Relaxed structures: Pm-3m YPt3(100) on P21/c Ag2SiS3(001)

5 cells of YPt3(100) on 2 of Ag2SiS3(001), with [02-1] along [110]; the film is strained by +2.3% and +1.9% in the plane and −2.1% along its normal. The learned potential PET-MAD placed the film on the substrate, for up to three pairs of terminations. DFT then relaxed up to 6 Å on each side of the interface, with the rest of the substrate held and the rest of the film rigid, and the same atoms of each slab alone.

The interface (32 Ag, 45 Pt, 48 S, 16 Si and 15 Y atoms), relaxed in r2SCAN+rVV10:
156
Lattice="6.5875 6.6115 0 -6.5875 6.6115 0 0 0 48" pbc="T T F"
Ag -5.535 6.537 7.299
Ag 1.052 6.537 7.299
S -0.57 1.668 7.375
S -0.57 8.28 7.375
S -4.018 4.672 7.519
S 2.569 4.672 7.519
Ag 0.326 3.821 8.306
Ag 0.326 10.433 8.306
S -3.502 7.777 9.081
S 3.085 7.777 9.081
Si -1.341 7.645 9.216
Si 5.247 7.645 9.216
Si -3.387 5.605 9.286
Si 3.2 5.605 9.286
S -1.24 5.491 9.528
S 5.347 5.491 9.528
Ag 1.731 2.574 10.671
Ag 1.731 9.185 10.671
S -0.695 2.005 10.965
S -0.695 8.616 10.965
S -4.335 4.991 11.059
S 2.252 4.991 11.059
Ag -2.392 3.529 12.158
Ag -5.782 6.835 12.189
Ag 0.806 6.835 12.189
Ag -2.392 10.14 12.158
S -0.908 5.317 13.337
S -3.848 8.288 13.285
S 2.739 8.288 13.285
S -0.908 11.929 13.337
Ag -3.317 5.88 13.817
Ag 3.27 5.88 13.817
S -0.403 2.176 14.777
S -0.403 8.787 14.777
Si 1.756 2.28 15.037
Si 1.756 8.891 15.037
Si -0.293 4.332 15.074
Si -0.293 10.943 15.074
S 1.866 4.436 15.334
S 1.866 11.047 15.334
Ag -1.807 7.343 16.294
Ag 4.781 7.343 16.294
S -1.276 4.935 16.826
S -4.216 7.906 16.774
S 2.371 7.906 16.774
S -1.276 11.547 16.826
Ag -5.93 6.388 17.922
Ag 0.658 6.388 17.922
Ag -2.732 3.083 17.953
Ag -2.732 9.694 17.953
S -0.799 1.629 19.049
S -0.798 8.241 19.049
S -4.446 4.6 19.101
S 2.142 4.6 19.101
Ag -0.268 4.037 19.581
Ag -0.268 10.649 19.581
S -3.94 7.742 20.542
S 2.647 7.742 20.542
Si -3.831 5.585 20.838
Si 2.757 5.585 20.838
Si -1.782 7.638 20.801
Si 4.806 7.638 20.801
S -1.672 5.482 21.098
S 4.916 5.482 21.098
Ag 1.243 2.574 22.058
Ag 1.243 9.186 22.058
S -1.167 2.011 22.538
S -1.167 8.623 22.538
S -4.814 4.982 22.59
S 1.774 4.982 22.59
Ag -2.88 3.529 23.686
Ag -6.27 6.835 23.717
Ag 0.318 6.835 23.717
Ag -2.88 10.14 23.686
S 2.232 8.263 24.652
S 5.218 5.333 24.774
S -1.326 5.31 24.979
S -4.437 8.336 25.025
Ag -3.691 6.003 25.096
Ag 2.867 5.925 25.302
S -0.958 8.949 26.353
Si 1.239 8.882 26.385
S 1.523 11.043 26.537
Si -0.679 11.114 26.561
S -0.925 2.283 26.677
Si 1.266 2.327 26.837
Si -0.738 4.439 26.789
S 1.454 4.498 26.818
S 1.832 7.801 28.057
S 5.318 5.478 28.295
S -1.421 5.248 28.646
S -4.727 8.15 28.727
Ag -0.943 8.22 28.746
Ag -4.112 4.724 28.842
Ag 4.16 8.443 28.783
Ag 2.857 5.041 28.852
Y -0.309 1.312 30.701
Pt 2.207 2.915 30.701
Pt -1.94 3.9 30.67
Y 0.645 5.445 30.729
Y -1.636 10.648 30.741
Y -3.088 6.801 30.755
Y 1.97 9.141 30.764
Pt 3.494 6.68 30.983
Pt 0.953 11.92 30.999
Pt -0.548 7.991 31.306
Pt 0.161 3.367 32.7
Pt 2.767 4.687 32.706
Pt 4.171 8.699 32.696
Pt -3.739 4.663 32.801
Pt -1.228 5.858 32.796
Pt 5.504 6.034 32.774
Pt -5.067 7.409 32.777
Pt -2.603 8.752 32.833
Pt 1.536 7.278 32.856
Pt 0.192 10.049 32.9
Y -0.501 1.404 34.779
Pt 2.117 2.729 34.81
Pt -1.814 4.016 34.806
Y 0.826 5.336 34.794
Y -3.129 6.683 34.802
Pt 3.482 6.676 34.779
Pt -0.504 7.994 34.751
Y 2.176 9.311 34.806
Y -1.834 10.678 34.806
Pt 0.84 11.993 34.815
Pt 0.166 3.377 36.772
Pt -3.786 4.7 36.772
Pt 2.802 4.697 36.773
Pt -1.151 6.019 36.773
Pt 5.436 6.022 36.772
Pt -5.103 7.341 36.773
Pt 1.484 7.345 36.772
Pt -2.469 8.667 36.772
Pt 4.119 8.664 36.773
Pt 0.167 9.986 36.773
Y -0.49 1.394 38.785
Pt 2.142 2.716 38.762
Pt -1.811 4.038 38.762
Y 0.827 5.361 38.785
Y -3.125 6.684 38.785
Pt 3.459 6.683 38.762
Pt -0.493 8.005 38.762
Y 2.145 9.328 38.785
Y -1.808 10.65 38.785
Pt 0.824 11.972 38.762
Pt 0.164 3.381 40.676
Pt -3.788 4.704 40.676
Pt 2.802 4.699 40.678
Pt -1.15 6.021 40.678
Pt 5.434 6.026 40.676
Pt -5.103 7.343 40.678
Pt 1.482 7.348 40.676
Pt -2.471 8.671 40.676
Pt 4.12 8.665 40.678
Pt 0.167 9.988 40.678

The strained slab of Pm-3m YPt3(100) alone (45 Pt and 15 Y atoms), relaxed in r2SCAN+rVV10:
60
Lattice="6.5875 6.6115 0 -6.5875 6.6115 0 0 0 23.04" pbc="T T F"
Y -0.494 1.401 6.574
Y 0.824 5.368 6.574
Y -3.129 6.691 6.574
Y 2.141 9.335 6.574
Y -1.812 10.658 6.574
Pt 2.142 2.724 6.825
Pt -1.811 4.046 6.825
Pt 3.459 6.69 6.825
Pt -0.493 8.013 6.825
Pt 0.825 11.98 6.825
Pt 0.166 3.385 8.64
Pt -3.787 4.707 8.64
Pt 2.8 4.707 8.639
Pt -1.152 6.029 8.639
Pt 5.436 6.029 8.64
Pt -5.104 7.352 8.639
Pt 1.483 7.351 8.64
Pt -2.469 8.674 8.64
Pt 4.118 8.674 8.639
Pt 0.165 9.996 8.639
Y -0.493 1.401 10.646
Pt 2.142 2.723 10.639
Pt -1.811 4.045 10.639
Y 0.825 5.368 10.646
Y -3.128 6.691 10.646
Pt 3.459 6.69 10.639
Pt -0.493 8.012 10.639
Y 2.142 9.335 10.646
Y -1.81 10.657 10.646
Pt 0.824 11.979 10.639
Pt 0.165 3.386 12.621
Pt -3.787 4.708 12.621
Pt 2.801 4.705 12.621
Pt -1.152 6.027 12.621
Pt 5.435 6.03 12.621
Pt -5.104 7.349 12.621
Pt 1.483 7.353 12.621
Pt -2.47 8.675 12.621
Pt 4.118 8.672 12.621
Pt 0.166 9.994 12.621
Y -0.491 1.403 14.634
Pt 2.141 2.724 14.61
Pt -1.812 4.046 14.61
Y 0.826 5.369 14.634
Y -3.126 6.692 14.634
Pt 3.459 6.691 14.61
Pt -0.494 8.013 14.61
Y 2.144 9.336 14.634
Y -1.809 10.659 14.634
Pt 0.823 11.98 14.61
Pt 0.163 3.39 16.525
Pt -3.789 4.712 16.525
Pt 2.801 4.707 16.527
Pt -1.151 6.029 16.527
Pt 5.433 6.034 16.525
Pt -5.104 7.351 16.527
Pt 1.481 7.356 16.525
Pt -2.472 8.679 16.525
Pt 4.119 8.674 16.527
Pt 0.166 9.996 16.527

The interface (32 Ag, 45 Pt, 48 S, 16 Si and 15 Y atoms), relaxed in r2SCAN+rVV10:
156
Lattice="6.5875 6.6115 0 -6.5875 6.6115 0 0 0 48" pbc="T T F"
Ag -5.535 6.537 7.387
Ag 1.052 6.537 7.387
S -0.57 1.668 7.463
S -0.57 8.28 7.463
S -4.018 4.672 7.607
S 2.569 4.672 7.607
Ag 0.326 3.821 8.394
Ag 0.326 10.433 8.394
S -3.502 7.777 9.169
S 3.085 7.777 9.169
Si -1.341 7.645 9.304
Si 5.247 7.645 9.304
Si -3.387 5.605 9.374
Si 3.2 5.605 9.374
S -1.24 5.491 9.616
S 5.347 5.491 9.616
Ag 1.731 2.574 10.759
Ag 1.731 9.185 10.759
S -0.695 2.005 11.053
S -4.335 4.991 11.148
S 2.252 4.991 11.148
S -0.695 8.616 11.053
Ag -2.392 3.529 12.246
Ag -2.392 10.14 12.246
Ag -5.782 6.835 12.277
Ag 0.806 6.835 12.277
S -0.908 5.317 13.425
S -3.848 8.288 13.373
S 2.739 8.288 13.373
S -0.908 11.929 13.425
Ag -3.317 5.88 13.905
Ag 3.27 5.88 13.905
S -0.403 2.176 14.865
S -0.403 8.787 14.865
Si 1.756 2.28 15.125
Si 1.756 8.891 15.125
Si -0.293 4.332 15.162
Si -0.293 10.943 15.162
S 1.866 4.436 15.421
S 1.866 11.047 15.421
Ag -1.807 7.343 16.382
Ag 4.781 7.343 16.382
S -1.276 4.935 16.914
S -4.216 7.906 16.862
S 2.371 7.906 16.862
S -1.276 11.547 16.914
Ag -2.732 3.083 18.041
Ag -5.93 6.388 18.01
Ag 0.658 6.388 18.01
Ag -2.732 9.694 18.041
S -0.799 1.629 19.137
S -0.798 8.241 19.137
S -4.446 4.6 19.189
S 2.142 4.6 19.189
Ag -0.268 4.037 19.669
Ag -0.268 10.649 19.669
S -3.94 7.742 20.63
S 2.647 7.742 20.63
Si -3.831 5.585 20.927
Si 2.757 5.585 20.927
Si -1.782 7.638 20.889
Si 4.806 7.638 20.889
S -1.672 5.482 21.186
S 4.916 5.482 21.186
Ag 1.243 2.574 22.146
Ag 1.243 9.186 22.146
S -1.167 2.011 22.626
S -1.167 8.623 22.626
S -4.814 4.982 22.678
S 1.774 4.982 22.678
Ag -2.88 3.529 23.774
Ag -6.27 6.835 23.805
Ag 0.318 6.835 23.805
Ag -2.88 10.14 23.774
S 2.261 8.217 24.802
S -4.451 8.367 24.751
S 5.206 5.383 24.945
S -1.284 5.412 25.227
Ag -3.669 6.034 25.252
Ag 2.804 5.852 25.423
S -0.964 8.872 26.365
Si 1.213 8.816 26.512
S -0.913 2.326 26.645
Si 1.268 2.318 26.578
Si -0.698 11.006 26.649
S 1.502 10.979 26.622
Si -0.583 4.447 26.954
S 1.599 4.398 27.037
S -4.55 7.61 27.996
S 1.712 7.686 28.201
S -1.389 11.767 28.484
Ag 4.039 8.349 28.638
Ag -2.251 8.4 28.616
Ag -4.012 4.329 28.862
S -1.113 5.275 28.915
Ag 3.111 3.946 29.901
Pt -4.895 8.247 30.221
Pt -0.748 10.219 30.168
Pt 1.636 8.886 30.439
Pt 0.755 12.347 30.359
Pt -0.865 1.182 30.643
Pt -1.91 3.716 30.552
Pt 0.7 5.074 30.583
Pt -3.095 6.309 30.625
Pt 3.158 6.546 30.719
Pt -0.645 7.552 30.703
Y -4.065 4.377 32.407
Y 5.275 5.635 32.393
Y -2.705 8.533 32.361
Y 0.057 3.097 32.502
Pt 2.577 4.52 32.576
Pt -1.355 5.727 32.633
Pt -5.255 7.102 32.638
Pt 3.95 8.48 32.566
Pt 0.015 9.617 32.631
Y 1.305 7.064 32.663
Pt -0.671 1.087 34.506
Pt 1.989 2.453 34.508
Pt -2.003 3.764 34.495
Pt -3.313 6.407 34.502
Pt 3.346 6.411 34.527
Pt -1.999 10.375 34.476
Pt 0.631 11.678 34.501
Pt 0.619 5.062 34.571
Pt -0.746 7.725 34.554
Pt 1.992 9.069 34.558
Y -0.016 3.085 36.511
Y -3.969 4.408 36.511
Pt 2.622 4.409 36.492
Pt -1.331 5.731 36.492
Y 5.254 5.73 36.511
Pt -5.283 7.054 36.492
Y 1.301 7.052 36.511
Y -2.651 8.375 36.511
Pt 3.939 8.376 36.492
Pt -0.013 9.698 36.492
Pt -0.673 1.102 38.531
Pt 1.96 2.428 38.534
Pt -1.992 3.75 38.534
Pt 0.644 5.069 38.531
Pt -3.308 6.391 38.531
Pt 3.278 6.395 38.534
Pt -0.675 7.717 38.534
Pt 1.962 9.036 38.531
Pt -1.991 10.358 38.531
Pt 0.643 11.684 38.534
Pt 2.619 4.41 40.358
Pt -1.334 5.732 40.358
Pt -5.286 7.054 40.358
Pt 3.936 8.377 40.358
Pt -0.016 9.699 40.358
Y -0.02 3.088 40.637
Y -3.973 4.41 40.637
Y 5.249 5.732 40.637
Y 1.297 7.055 40.637
Y -2.655 8.377 40.637

The strained slab of Pm-3m YPt3(100) alone (45 Pt and 15 Y atoms), relaxed in r2SCAN+rVV10:
60
Lattice="6.5875 6.6115 0 -6.5875 6.6115 0 0 0 24" pbc="T T F"
Pt 3.473 9.073 6.836
Pt -1.639 4.556 6.871
Pt -0.708 7.098 6.903
Pt 0.864 9.183 6.87
Pt 1.026 5.019 7.015
Pt -3.418 6.603 7.116
Pt -0.738 1.118 7.197
Pt 1.825 2.447 7.186
Pt 3.302 6.418 7.194
Pt 0.742 11.842 7.205
Y -3.875 4.417 8.935
Y -2.524 8.554 8.87
Y -0.062 3.212 9.014
Y 5.282 5.722 9.044
Y 1.319 7.184 8.968
Pt 2.649 4.456 9.081
Pt -5.251 7.149 9.118
Pt -1.338 5.867 9.184
Pt 4.031 8.346 9.232
Pt 0.033 9.853 9.2
Pt 2.01 2.51 11.011
Pt -3.289 6.502 11.04
Pt -0.649 7.807 11.038
Pt -0.613 1.157 11.082
Pt -1.966 3.841 11.07
Pt 0.676 5.163 11.071
Pt 3.287 6.427 11.07
Pt 2.026 9.098 11.07
Pt -1.976 10.415 11.055
Pt 0.725 11.771 11.07
Y 0.023 3.158 13.047
Y -3.93 4.481 13.047
Pt 2.66 4.482 13.029
Pt -1.292 5.804 13.029
Y 5.292 5.803 13.047
Pt -5.245 7.127 13.029
Y 1.34 7.125 13.047
Y -2.612 8.447 13.047
Pt 3.978 8.449 13.029
Pt 0.025 9.771 13.029
Pt -0.635 1.175 15.068
Pt 1.999 2.501 15.071
Pt -1.954 3.823 15.071
Pt 0.683 5.142 15.068
Pt -3.27 6.464 15.068
Pt 3.316 6.468 15.071
Pt -0.636 7.79 15.071
Pt 2 9.109 15.068
Pt -1.952 10.431 15.068
Pt 0.681 11.757 15.071
Pt 2.657 4.482 16.895
Pt -1.295 5.805 16.895
Pt -5.248 7.127 16.895
Pt 3.975 8.449 16.895
Pt 0.022 9.772 16.895
Y 0.018 3.16 17.174
Y -3.934 4.483 17.174
Y 5.288 5.805 17.174
Y 1.336 7.127 17.174
Y -2.617 8.45 17.174

The interface (32 Ag, 45 Pt, 48 S, 16 Si and 15 Y atoms), relaxed in r2SCAN+rVV10:
156
Lattice="6.5875 6.6115 0 -6.5875 6.6115 0 0 0 48" pbc="T T F"
Ag -2.285 3.221 7.376
Ag -2.285 9.833 7.376
S -0.425 1.69 7.536
S -4.018 4.848 7.511
S 2.569 4.848 7.511
S -0.425 8.301 7.536
Ag 0.416 3.919 8.378
Ag 0.416 10.531 8.378
S -3.489 7.799 9.168
S 3.099 7.799 9.168
Si -3.353 5.642 9.33
Si 3.235 5.642 9.33
Si -1.311 7.685 9.334
Si 5.276 7.685 9.334
S -1.199 5.536 9.604
S 5.388 5.536 9.604
Ag 1.721 2.577 10.752
Ag 1.721 9.189 10.752
S -0.692 2.011 11.106
S -4.321 4.996 11.085
S 2.267 4.996 11.085
S -0.692 8.623 11.106
Ag -2.392 3.529 12.243
Ag -2.392 10.14 12.243
Ag -5.782 6.835 12.274
Ag 0.806 6.835 12.274
S -0.908 5.317 13.422
S -3.848 8.288 13.371
S 2.739 8.288 13.371
S -0.908 11.929 13.422
Ag -3.317 5.88 13.902
Ag 3.27 5.88 13.902
S -0.403 2.176 14.863
S -0.403 8.787 14.863
Si 1.756 2.28 15.122
Si 1.756 8.891 15.122
Si -0.293 4.332 15.16
Si -0.293 10.943 15.16
S 1.866 4.436 15.419
S 1.866 11.047 15.419
Ag -1.807 7.343 16.38
Ag 4.781 7.343 16.38
S -1.276 4.935 16.911
S -4.216 7.906 16.859
S 2.371 7.906 16.859
S -1.276 11.547 16.911
Ag -2.732 3.083 18.039
Ag -5.93 6.388 18.008
Ag 0.658 6.388 18.008
Ag -2.732 9.694 18.039
S -0.799 1.629 19.135
S -0.798 8.241 19.135
S -4.446 4.6 19.187
S 2.142 4.6 19.187
Ag -0.268 4.037 19.667
Ag -0.268 10.649 19.667
S -3.94 7.742 20.627
S 2.647 7.742 20.627
Si -3.831 5.585 20.924
Si 2.757 5.585 20.924
Si -1.782 7.638 20.886
Si 4.806 7.638 20.886
S -1.672 5.482 21.183
S 4.916 5.482 21.183
Ag 1.243 2.574 22.144
Ag 1.243 9.186 22.144
S -1.167 2.011 22.624
S -1.167 8.623 22.624
S -4.814 4.982 22.675
S 1.774 4.982 22.675
Ag -2.88 3.529 23.772
Ag -6.27 6.835 23.803
Ag 0.318 6.835 23.803
Ag -2.88 10.14 23.772
S -1.261 11.762 24.746
S -1.464 5.338 24.841
S -4.273 8.32 24.907
S 2.365 8.411 25.217
Ag 3.039 6.044 25.297
Ag -3.825 5.924 25.429
S -0.804 2.133 26.375
Si -0.844 4.312 26.545
Si 1.333 2.386 26.631
S 1.322 4.588 26.618
Si -0.726 10.964 26.6
S -0.719 8.779 26.662
Si 1.402 9.113 26.952
S 1.357 11.293 27.053
S 4.548 5.13 28.019
S -1.948 4.816 28.255
S -4.484 8.255 28.436
Ag -1.3 7.159 28.641
Ag 5.347 7.431 28.62
Ag 1.298 5.688 28.856
S 2.23 8.575 28.91
Ag -5.673 6.193 29.906
Pt 0.599 2.306 30.163
Pt -1.4 11.4 30.242
Pt 2.669 3.87 30.398
Pt -0.734 4.689 30.426
Pt 3.261 6.599 30.634
Pt 0.674 7.785 30.56
Pt 2.038 10.395 30.59
Pt -2.076 2.427 30.713
Pt -3.072 6.258 30.725
Pt -1.857 8.842 30.653
Y 1.337 5.629 32.421
Y 5.484 6.98 32.371
Y -3.992 8.376 32.402
Y 0.067 9.758 32.508
Pt -0.018 3.101 32.624
Pt -5.098 5.672 32.581
Pt -1.163 7.062 32.576
Pt 2.69 8.342 32.641
Y -2.56 4.396 32.66
Pt 4.058 4.424 32.662
Pt 0.732 1.08 34.482
Pt 2.025 3.72 34.511
Pt -3.217 6.442 34.534
Pt 3.366 6.377 34.51
Pt 0.731 7.692 34.506
Pt -1.936 9.026 34.518
Pt -0.571 11.695 34.52
Pt -1.907 2.342 34.56
Pt -0.571 5.086 34.561
Pt 2.029 10.322 34.576
Pt 0.055 3.074 36.5
Y -2.577 4.394 36.519
Pt 4.008 4.396 36.5
Pt -5.215 5.718 36.5
Y 1.376 5.717 36.519
Pt -1.262 7.04 36.5
Y 5.328 7.039 36.519
Y -3.894 8.361 36.519
Pt 2.69 8.363 36.5
Y 0.058 9.684 36.519
Pt 0.717 1.092 38.542
Pt -1.92 2.411 38.539
Pt 2.033 3.734 38.539
Pt -0.601 5.059 38.542
Pt -3.237 6.378 38.539
Pt 3.352 6.381 38.542
Pt 0.715 7.7 38.539
Pt -1.918 9.026 38.542
Pt 2.034 10.348 38.542
Pt -0.602 11.667 38.539
Pt 0.058 3.074 40.366
Pt 4.011 4.396 40.366
Pt -5.212 5.718 40.366
Pt -1.259 7.041 40.366
Pt 2.693 8.363 40.366
Y -2.572 4.396 40.645
Y 1.38 5.719 40.645
Y 5.332 7.041 40.645
Y -3.89 8.363 40.645
Y 0.063 9.686 40.645
